Relaxed surfaces of MoGeSi (P4/nmm)

Miller indices refer to the conventional cell with roughly a = 3.3 Å, c = 8.0 Å. A slab's termination, or an adsorbate's site, needn't be the most stable one. Unless it was free, the lattice is the bulk crystal's, which may come from another functional.

A (001) slab (4 Ge, 4 Mo and 4 Si atoms), relaxed in r2SCAN:
12
Lattice="3.259 0 0 0 3.259 0 0 0 29.1287" pbc="T T F"
Ge 2.444 2.444 7.296
Mo 0.815 0.815 8.648
Si 2.444 2.444 9.89
Si 0.815 0.815 11.181
Mo 2.444 2.444 12.482
Ge 0.815 0.815 13.806
Ge 2.444 2.444 15.323
Mo 0.815 0.815 16.647
Si 2.444 2.444 17.948
Si 0.815 0.815 19.239
Mo 2.444 2.444 20.48
Ge 0.815 0.815 21.833
